Relaxed surfaces of TiPtGa (P63/mmc)

Miller indices refer to the conventional cell with roughly a = 4.4 Å, c = 5.5 Å. A slab's termination, or an adsorbate's site, needn't be the most stable one. Unless it was free, the lattice is the bulk crystal's, which may come from another functional.

A (11-20) slab (16 Ga, 16 Pt and 16 Ti atoms), relaxed in r2SCAN:
48
Lattice="7.5601 0 0 0 11.1153 0 0 0 21.2473" pbc="T T F"
Ga 1.374 1.389 7.134
Ga 6.2 4.168 7.109
Ga 1.374 6.947 7.134
Ga 6.2 9.726 7.109
Pt 6.323 1.389 7.388
Pt 1.239 4.168 7.379
Pt 6.323 6.947 7.388
Pt 1.239 9.726 7.379
Ti 3.78 2.814 7.515
Ti 3.78 5.523 7.515
Ti 3.78 8.371 7.515
Ti 3.78 11.08 7.515
Ti 7.556 2.808 9.399
Ti 7.556 5.528 9.399
Ti 7.556 8.366 9.399
Ti 7.556 11.086 9.399
Pt 2.501 1.389 9.567
Ga 5.024 1.389 9.556
Ga 2.53 4.168 9.558
Pt 5.059 4.168 9.566
Pt 2.501 6.947 9.567
Ga 5.024 6.947 9.556
Ga 2.53 9.726 9.558
Pt 5.059 9.726 9.566
Ga 1.244 1.389 11.691
Pt 6.281 1.389 11.68
Pt 1.279 4.168 11.682
Ga 6.31 4.168 11.689
Ga 1.244 6.947 11.691
Pt 6.281 6.947 11.68
Pt 1.279 9.726 11.682
Ga 6.31 9.726 11.689
Ti 3.776 2.808 11.848
Ti 3.776 5.528 11.848
Ti 3.776 8.366 11.848
Ti 3.776 11.086 11.848
Ti 0 2.814 13.733
Ti 0 5.523 13.733
Ti 0 8.371 13.733
Ti 0 11.08 13.733
Pt 2.543 1.389 13.859
Pt 5.019 4.168 13.868
Pt 2.543 6.947 13.859
Pt 5.019 9.726 13.868
Ga 5.154 1.389 14.113
Ga 2.42 4.168 14.138
Ga 5.154 6.947 14.113
Ga 2.42 9.726 14.138

A (11-20) slab with S added as an adsorbate (16 Ga, 16 Pt, 1 S and 16 Ti atoms), relaxed in r2SCAN with the first 24 atoms held:
49
Lattice="7.5601 0 0 0 11.1153 0 0 0 21.2473" pbc="T T F"
Ga 1.374 1.389 5.884
Ga 6.2 4.168 5.859
Ga 1.374 6.947 5.884
Ga 6.2 9.726 5.859
Pt 6.323 1.389 6.138
Pt 1.239 4.168 6.129
Pt 6.323 6.947 6.138
Pt 1.239 9.726 6.129
Ti 3.78 2.814 6.265
Ti 3.78 5.523 6.265
Ti 3.78 8.371 6.265
Ti 3.78 11.08 6.265
Ti 7.556 2.808 8.149
Ti 7.556 5.528 8.149
Ti 7.556 8.366 8.149
Ti 7.556 11.086 8.149
Pt 2.501 1.389 8.317
Ga 5.024 1.389 8.306
Ga 2.53 4.168 8.308
Pt 5.059 4.168 8.316
Pt 2.501 6.947 8.317
Ga 5.024 6.947 8.306
Ga 2.53 9.726 8.308
Pt 5.059 9.726 8.316
Ga 1.234 1.43 10.449
Pt 6.282 1.385 10.429
Ga 6.37 4.183 10.422
Ga 1.235 6.917 10.443
Pt 6.282 6.975 10.424
Ga 6.297 9.728 10.437
Pt 1.267 9.753 10.424
Ti 3.824 2.786 10.549
Pt 1.311 4.167 10.483
Ti 3.792 5.529 10.597
Ti 3.767 8.364 10.578
Ti 3.782 11.086 10.568
Ti 7.516 8.402 12.472
Ti 7.508 11.068 12.479
Pt 2.54 1.261 12.585
Ti 7.514 2.785 12.589
Pt 5.11 4.228 12.58
Ti 0.014 5.572 12.574
Pt 2.566 7.132 12.568
Pt 4.978 9.732 12.619
Ga 5.128 1.379 12.843
Ga 2.621 3.991 12.764
Ga 5.152 6.949 12.851
Ga 2.373 9.738 12.916
S 0.911 4.176 14.316

A (11-20) slab with S added as an adsorbate (16 Ga, 16 Pt, 1 S and 16 Ti atoms, net moment 0.7 μB), relaxed in r2SCAN with the first 24 atoms held:
49
Lattice="7.5601 0 0 0 11.1153 0 0 0 21.2473" pbc="T T F"
Ga 1.374 1.389 5.884
Ga 6.2 4.168 5.859
Ga 1.374 6.947 5.884
Ga 6.2 9.726 5.859
Pt 6.323 1.389 6.138
Pt 1.239 4.168 6.129
Pt 6.323 6.947 6.138
Pt 1.239 9.726 6.129
Ti 3.78 2.814 6.265
Ti 3.78 5.523 6.265
Ti 3.78 8.371 6.265
Ti 3.78 11.08 6.265
Ti 7.556 2.808 8.149
Ti 7.556 5.528 8.149
Ti 7.556 8.366 8.149
Ti 7.556 11.086 8.149
Pt 2.501 1.389 8.317
Ga 5.024 1.389 8.306
Ga 2.53 4.168 8.308
Pt 5.059 4.168 8.316
Pt 2.501 6.947 8.317
Ga 5.024 6.947 8.306
Ga 2.53 9.726 8.308
Pt 5.059 9.726 8.316
Ga 1.235 1.429 10.445
Pt 6.292 1.409 10.43
Pt 1.298 4.168 10.439
Ga 1.235 6.907 10.445
Pt 6.292 6.927 10.43
Pt 1.271 9.726 10.424
Ga 6.303 9.726 10.437
Ga 6.342 4.168 10.472
Ti 3.807 2.824 10.572
Ti 3.807 5.513 10.572
Ti 3.756 8.363 10.568
Ti 3.756 11.089 10.568
Ti -0.001 8.374 12.471
Ti -0.001 11.078 12.471
Pt 2.512 1.347 12.606
Ti 0.089 2.814 12.647
Pt 5.024 4.168 12.636
Ti 0.089 5.522 12.647
Pt 2.512 6.99 12.606
Pt 4.99 9.726 12.6
Ga 5.133 1.299 12.795
Ga 2.521 4.168 12.813
Ga 5.133 7.037 12.795
Ga 2.408 9.726 12.892
S 6.744 4.168 14.349
